Relaxed structures from a DFT study of SiMe3Cl adsorbed on bare hexagonal La2O3(0001)

They can include metastable forms and reference structures, such as a clean host or a free molecule. Learned potentials proposed many of the starting structures, and made any amorphous part.

A slab (C3ClH9La36O54Si), relaxed in r2SCAN+rVV10 with the first 45 atoms held:
104
Lattice="11.7859 0 0 -5.893 10.2069 0 0 0 31" pbc="T T F"
O 1.963 1.134 5
O 5.891 1.134 5
O 9.82 1.134 5
O -0.001 4.536 5
O 3.927 4.536 5
O 7.856 4.536 5
O -1.966 7.938 5
O 1.963 7.938 5
O 5.891 7.938 5
La -0.001 2.267 5.603
La 3.928 2.267 5.603
La 7.856 2.267 5.603
La -1.965 5.67 5.603
La 1.963 5.67 5.603
La 5.892 5.67 5.603
La -3.93 9.072 5.603
La -0.001 9.072 5.603
La 3.928 9.072 5.603
O 3.926 0 7.106
O 7.855 0 7.106
O 11.784 0 7.106
O 1.962 3.402 7.106
O 5.891 3.402 7.106
O 9.819 3.402 7.106
O -0.002 6.805 7.106
O 3.926 6.805 7.106
O 7.855 6.805 7.106
La 1.96 1.131 8.585
La 5.888 1.131 8.585
La 9.817 1.131 8.585
La -0.005 4.533 8.585
La 3.924 4.533 8.585
La 7.853 4.533 8.585
La -1.969 7.936 8.585
La 1.96 7.936 8.585
La 5.888 7.936 8.585
O -0.004 2.265 9.241
O 3.924 2.265 9.241
O 7.853 2.265 9.241
O -1.968 5.668 9.241
O 1.96 5.668 9.241
O 5.889 5.668 9.241
O -3.933 9.07 9.241
O -0.004 9.07 9.241
O 3.924 9.07 9.241
O 1.962 1.132 11.032
O 5.888 1.131 11.03
O 9.816 1.131 11.027
O -0.007 4.535 11.01
O 3.924 4.532 11.032
O 7.855 4.531 11.028
O -1.966 7.936 11.028
O 1.96 7.937 11.027
O 5.887 7.937 11.028
La -0.007 2.274 11.677
La 3.929 2.263 11.69
La 7.851 2.262 11.692
La -1.964 5.665 11.678
La 1.952 5.666 11.676
La 5.892 5.666 11.678
La -3.93 9.069 11.678
La -0.002 9.073 11.692
La 3.92 9.072 11.681
O 1.928 3.418 13.149
O 11.782 -0.001 13.177
O -1.947 3.406 13.154
O 5.894 3.414 13.157
O 0.001 6.78 13.153
O 3.923 6.8 13.177
O 7.849 6.804 13.166
O -1.978 10.193 13.158
O 1.979 10.194 13.158
La 1.944 1.125 14.64
La 3.922 4.551 14.639
La 5.883 1.135 14.719
La 9.825 1.126 14.664
La -0.006 4.535 14.658
La 7.855 4.538 14.654
La -1.971 7.933 14.654
La 1.969 7.933 14.664
La 5.892 7.934 14.671
O 3.898 2.281 15.223
O 7.868 2.271 15.237
O -0.002 9.055 15.237
O -0.002 2.269 15.289
O -1.971 5.669 15.268
O 1.958 5.665 15.289
O 5.894 5.666 15.283
O -3.928 9.067 15.283
O 3.93 9.067 15.283
H 2.678 0.459 17.364
H 1.713 1.965 17.405
H 3.081 4.337 17.403
H 4.868 4.255 17.36
Cl 5.647 1.275 17.925
C 2.403 1.328 17.969
C 3.978 4.059 17.966
Si 3.903 2.283 18.544
H 1.848 0.944 18.828
H 4.035 4.733 18.824
C 4.005 2.228 20.402
H 4.018 1.2 20.769
H 3.136 2.73 20.837
H 4.902 2.731 20.766

A slab (C3ClH9La36O54Si), relaxed in r2SCAN+rVV10 with the first 45 atoms held:
104
Lattice="11.7859 0 0 -5.893 10.2069 0 0 0 31" pbc="T T F"
O 1.963 1.134 5
O 5.891 1.134 5
O 9.82 1.134 5
O -0.001 4.536 5
O 3.927 4.536 5
O 7.856 4.536 5
O -1.966 7.938 5
O 1.963 7.938 5
O 5.891 7.938 5
La -0.001 2.267 5.603
La 3.928 2.267 5.603
La 7.856 2.267 5.603
La -1.965 5.67 5.603
La 1.963 5.67 5.603
La 5.892 5.67 5.603
La -3.93 9.072 5.603
La -0.001 9.072 5.603
La 3.928 9.072 5.603
O 3.926 0 7.106
O 7.855 0 7.106
O 11.784 0 7.106
O 1.962 3.402 7.106
O 5.891 3.402 7.106
O 9.819 3.402 7.106
O -0.002 6.805 7.106
O 3.926 6.805 7.106
O 7.855 6.805 7.106
La 1.96 1.131 8.585
La 5.888 1.131 8.585
La 9.817 1.131 8.585
La -0.005 4.533 8.585
La 3.924 4.533 8.585
La 7.853 4.533 8.585
La -1.969 7.936 8.585
La 1.96 7.936 8.585
La 5.888 7.936 8.585
O -0.004 2.265 9.241
O 3.924 2.265 9.241
O 7.853 2.265 9.241
O -1.968 5.668 9.241
O 1.96 5.668 9.241
O 5.889 5.668 9.241
O -3.933 9.07 9.241
O -0.004 9.07 9.241
O 3.924 9.07 9.241
O 1.962 1.134 11.03
O 5.883 1.131 11.033
O 9.82 1.131 11.03
O -0.008 4.532 11.028
O 3.926 4.529 11.027
O 7.855 4.536 11.01
O -1.969 7.934 11.024
O 1.96 7.938 11.029
O 5.888 7.935 11.03
La 0 2.264 11.692
La 3.92 2.266 11.694
La 7.852 2.274 11.68
La -1.974 5.665 11.679
La 1.96 5.663 11.679
La 5.894 5.66 11.676
La -3.932 9.074 11.686
La -0.009 9.069 11.68
La 3.926 9.072 11.678
O 5.925 3.415 13.147
O 7.851 0.003 13.175
O 1.956 3.426 13.151
O 9.789 3.408 13.156
O -0.002 6.803 13.171
O 3.923 6.792 13.167
O 7.852 6.791 13.158
O -1.973 10.175 13.165
O 5.886 10.194 13.159
La 5.883 7.921 14.631
La 1.96 1.125 14.713
La 5.903 1.125 14.658
La 9.808 1.131 14.655
La -0.002 4.546 14.653
La 3.922 4.546 14.656
La 7.854 4.531 14.669
La -1.968 7.936 14.663
La 1.956 7.934 14.663
O -0.019 2.277 15.223
O 3.946 2.276 15.204
O 7.856 2.261 15.288
O -1.967 5.671 15.276
O 1.959 5.672 15.282
O 5.888 5.668 15.276
O -3.949 9.048 15.273
O -0.003 9.068 15.279
O 3.927 9.059 15.271
H 4.807 10.126 17.226
H -4.46 8.424 17.599
H 10.845 1.612 17.774
Cl 2.224 1.314 17.906
C 10.885 0.567 18.09
C -4.673 8.607 18.657
H 10.077 0.387 18.805
Si 0.738 0.178 18.877
H 6.309 7.939 18.98
H -3.775 8.361 19.227
C 0.788 0.724 20.654
H 0.528 1.78 20.748
H 1.78 0.579 21.084
H 0.074 0.145 21.245

A slab (C3ClH9La36O54Si), relaxed in r2SCAN+rVV10 with the first 45 atoms held:
104
Lattice="11.7859 0 0 -5.893 10.2069 0 0 0 31" pbc="T T F"
O 1.963 1.134 5
O 5.891 1.134 5
O 9.82 1.134 5
O -0.001 4.536 5
O 3.927 4.536 5
O 7.856 4.536 5
O -1.966 7.938 5
O 1.963 7.938 5
O 5.891 7.938 5
La -0.001 2.267 5.603
La 3.928 2.267 5.603
La 7.856 2.267 5.603
La -1.965 5.67 5.603
La 1.963 5.67 5.603
La 5.892 5.67 5.603
La -3.93 9.072 5.603
La -0.001 9.072 5.603
La 3.928 9.072 5.603
O 3.926 0 7.106
O 7.855 0 7.106
O 11.784 0 7.106
O 1.962 3.402 7.106
O 5.891 3.402 7.106
O 9.819 3.402 7.106
O -0.002 6.805 7.106
O 3.926 6.805 7.106
O 7.855 6.805 7.106
La 1.96 1.131 8.585
La 5.888 1.131 8.585
La 9.817 1.131 8.585
La -0.005 4.533 8.585
La 3.924 4.533 8.585
La 7.853 4.533 8.585
La -1.969 7.936 8.585
La 1.96 7.936 8.585
La 5.888 7.936 8.585
O -0.004 2.265 9.241
O 3.924 2.265 9.241
O 7.853 2.265 9.241
O -1.968 5.668 9.241
O 1.96 5.668 9.241
O 5.889 5.668 9.241
O -3.933 9.07 9.241
O -0.004 9.07 9.241
O 3.924 9.07 9.241
O 1.959 1.134 11.029
O 5.889 1.133 11.028
O 9.818 1.131 11.029
O -0.005 4.532 11.027
O 3.925 4.53 11.01
O 7.853 4.533 11.026
O -1.968 7.935 11.028
O 1.961 7.937 11.032
O 5.887 7.936 11.032
La -0.008 2.265 11.692
La 3.924 2.27 11.678
La 7.857 2.265 11.692
La -1.969 5.663 11.681
La 1.966 5.662 11.676
La 5.883 5.661 11.676
La -3.933 9.073 11.678
La -0.004 9.073 11.678
La 3.924 9.075 11.69
O 3.923 6.764 13.15
O -1.97 3.421 13.158
O 1.977 3.416 13.153
O 5.873 3.413 13.154
O -0.002 6.8 13.177
O 7.851 6.801 13.177
O -5.883 10.2 13.158
O -1.97 10.199 13.166
O 1.946 10.201 13.157
La 1.946 7.925 14.64
La 5.903 7.925 14.639
La 1.964 1.13 14.654
La 5.885 1.131 14.654
La 9.818 1.124 14.718
La -0.005 4.543 14.663
La 3.924 4.532 14.658
La 7.855 4.542 14.664
La -1.969 7.939 14.671
O 0.008 2.276 15.234
O 7.841 2.274 15.238
O 3.924 9.039 15.224
O 3.924 2.262 15.268
O -1.969 5.673 15.283
O 1.964 5.668 15.29
O 5.885 5.667 15.287
O -3.933 9.075 15.283
O -0.005 9.075 15.282
H 2.543 7.313 17.421
H 5.28 7.295 17.39
H 1.744 8.913 17.359
H 6.126 8.872 17.365
Cl 9.847 0.85 17.923
C 2.348 8.239 17.974
C 5.5 8.203 17.962
Si 3.935 9.044 18.544
H 6.104 7.897 18.82
H 1.73 7.969 18.835
C 3.946 9.162 20.402
H 3.934 8.159 20.839
H 3.072 9.7 20.772
H 4.839 9.675 20.762

A slab (C3ClH9La36O54Si), relaxed in r2SCAN+rVV10 with the first 45 atoms held:
104
Lattice="11.7859 0 0 -5.893 10.2069 0 0 0 31" pbc="T T F"
O 1.963 1.134 5
O 5.891 1.134 5
O 9.82 1.134 5
O -0.001 4.536 5
O 3.927 4.536 5
O 7.856 4.536 5
O -1.966 7.938 5
O 1.963 7.938 5
O 5.891 7.938 5
La -0.001 2.267 5.603
La 3.928 2.267 5.603
La 7.856 2.267 5.603
La -1.965 5.67 5.603
La 1.963 5.67 5.603
La 5.892 5.67 5.603
La -3.93 9.072 5.603
La -0.001 9.072 5.603
La 3.928 9.072 5.603
O 3.926 0 7.106
O 7.855 0 7.106
O 11.784 0 7.106
O 1.962 3.402 7.106
O 5.891 3.402 7.106
O 9.819 3.402 7.106
O -0.002 6.805 7.106
O 3.926 6.805 7.106
O 7.855 6.805 7.106
La 1.96 1.131 8.585
La 5.888 1.131 8.585
La 9.817 1.131 8.585
La -0.005 4.533 8.585
La 3.924 4.533 8.585
La 7.853 4.533 8.585
La -1.969 7.936 8.585
La 1.96 7.936 8.585
La 5.888 7.936 8.585
O -0.004 2.265 9.241
O 3.924 2.265 9.241
O 7.853 2.265 9.241
O -1.968 5.668 9.241
O 1.96 5.668 9.241
O 5.889 5.668 9.241
O -3.933 9.07 9.241
O -0.004 9.07 9.241
O 3.924 9.07 9.241
O 9.786 1.133 10.987
O 5.924 1.153 10.972
O 7.854 4.478 10.978
O 0.011 4.562 11.042
O 1.964 7.934 11.05
O 1.968 1.109 11.076
O 3.883 4.527 11.058
O -1.965 7.938 11.098
O 5.891 7.97 11.112
La 3.957 2.237 11.691
La -0.028 2.266 11.7
La 7.856 2.253 11.682
La -2.011 5.638 11.676
La 5.904 5.649 11.704
La 1.964 5.685 11.669
La -3.915 9.066 11.733
La 0.004 9.124 11.684
La 3.909 9.104 11.703
O 4.224 0.176 13.117
O 7.83 6.428 13.098
O 7.875 0.011 13.181
O -1.862 3.378 13.249
O 5.846 3.415 13.184
O 3.921 6.796 13.21
O 11.532 0.334 13.292
O 1.802 3.272 13.329
O -0.043 6.793 13.259
O -3.88 9.037 14.17
La -0.027 4.62 14.645
La -1.883 7.899 14.61
La 1.959 1.119 14.704
La 5.862 1.133 14.716
La 9.76 1.093 14.75
La 3.915 4.524 14.695
La 7.819 4.559 14.702
La 1.95 7.926 14.682
La 5.835 7.918 14.723
O 3.877 2.253 15.328
O 7.834 2.276 15.277
O -1.991 5.709 15.291
O 1.952 5.662 15.271
O 5.838 5.676 15.335
O 3.865 9.041 15.28
O -0.008 9.055 15.318
O 0.018 2.363 15.821
Cl -4.771 9.382 16.955
H -1.281 4.82 17.36
Si -0.051 2.587 17.469
H 0.473 5.038 17.539
H 9.347 1.911 17.701
H 2.422 2.517 17.683
C -0.38 4.404 17.819
H 10.441 0.505 17.855
C 10.306 1.562 18.105
C 1.575 2.222 18.312
H 1.701 1.172 18.566
H -0.489 4.518 18.901
H 10.225 1.624 19.193
H 1.642 2.813 19.229

A slab (C3ClH9La36O54Si), relaxed in r2SCAN+rVV10 with the first 45 atoms held:
104
Lattice="11.7859 0 0 -5.893 10.2069 0 0 0 31" pbc="T T F"
O 1.963 1.134 5
O 5.891 1.134 5
O 9.82 1.134 5
O -0.001 4.536 5
O 3.927 4.536 5
O 7.856 4.536 5
O -1.966 7.938 5
O 1.963 7.938 5
O 5.891 7.938 5
La -0.001 2.267 5.603
La 3.928 2.267 5.603
La 7.856 2.267 5.603
La -1.965 5.67 5.603
La 1.963 5.67 5.603
La 5.892 5.67 5.603
La -3.93 9.072 5.603
La -0.001 9.072 5.603
La 3.928 9.072 5.603
O 3.926 0 7.106
O 7.855 0 7.106
O 11.784 0 7.106
O 1.962 3.402 7.106
O 5.891 3.402 7.106
O 9.819 3.402 7.106
O -0.002 6.805 7.106
O 3.926 6.805 7.106
O 7.855 6.805 7.106
La 1.96 1.131 8.585
La 5.888 1.131 8.585
La 9.817 1.131 8.585
La -0.005 4.533 8.585
La 3.924 4.533 8.585
La 7.853 4.533 8.585
La -1.969 7.936 8.585
La 1.96 7.936 8.585
La 5.888 7.936 8.585
O -0.004 2.265 9.241
O 3.924 2.265 9.241
O 7.853 2.265 9.241
O -1.968 5.668 9.241
O 1.96 5.668 9.241
O 5.889 5.668 9.241
O -3.933 9.07 9.241
O -0.004 9.07 9.241
O 3.924 9.07 9.241
O -0.038 4.529 10.944
O 1.976 1.146 11.024
O 9.834 1.136 10.972
O 7.892 4.543 10.979
O -1.948 7.935 11.037
O 3.933 4.497 11.114
O 5.863 7.942 11.066
O 1.943 7.967 11.113
O 5.861 1.107 11.151
La 0.002 2.283 11.681
La 7.874 2.282 11.684
La 1.904 5.631 11.66
La 5.946 5.64 11.685
La -1.956 5.673 11.68
La -3.928 9.065 11.681
La 3.92 9.123 11.658
La 3.898 2.242 11.757
La -0.04 9.046 11.774
O 0.012 6.538 13.106
O -2.228 10.098 13.145
O 8.109 0.193 13.181
O 1.67 3.501 13.166
O 6.188 3.516 13.159
O 3.902 6.777 13.247
O 7.85 6.769 13.17
O 0.001 0.164 13.268
O -1.887 3.338 13.279
O 0.085 9.038 14.537
O 3.947 2.377 14.576
La -0.004 4.632 14.646
La 3.917 4.658 14.627
La 2.063 7.894 14.587
La 2.057 1.004 14.688
La 9.769 1.111 14.675
La 5.954 1.175 14.675
La 7.853 4.538 14.737
La 5.853 7.904 14.667
La -2.024 7.985 14.754
O -4.052 8.993 15.248
O -1.965 5.729 15.314
O 5.875 5.668 15.342
O 3.918 9.067 15.315
O 7.854 2.256 15.412
O 1.966 5.71 15.353
O 0.063 2.262 15.772
Cl 4.187 0.132 16.797
Si 0.133 2.298 17.427
H 1.815 4.135 17.515
H 2.609 2.546 17.582
H 10.972 0.011 17.741
H -1.343 4.301 17.683
H -4.94 10.176 17.721
H 9.51 2.81 17.763
C 1.739 3.121 17.924
C 0.086 0.544 18.068
C -1.329 3.273 18.064
H 1.828 3.196 19.011
H 0.102 0.523 19.16
H -1.323 3.33 19.155
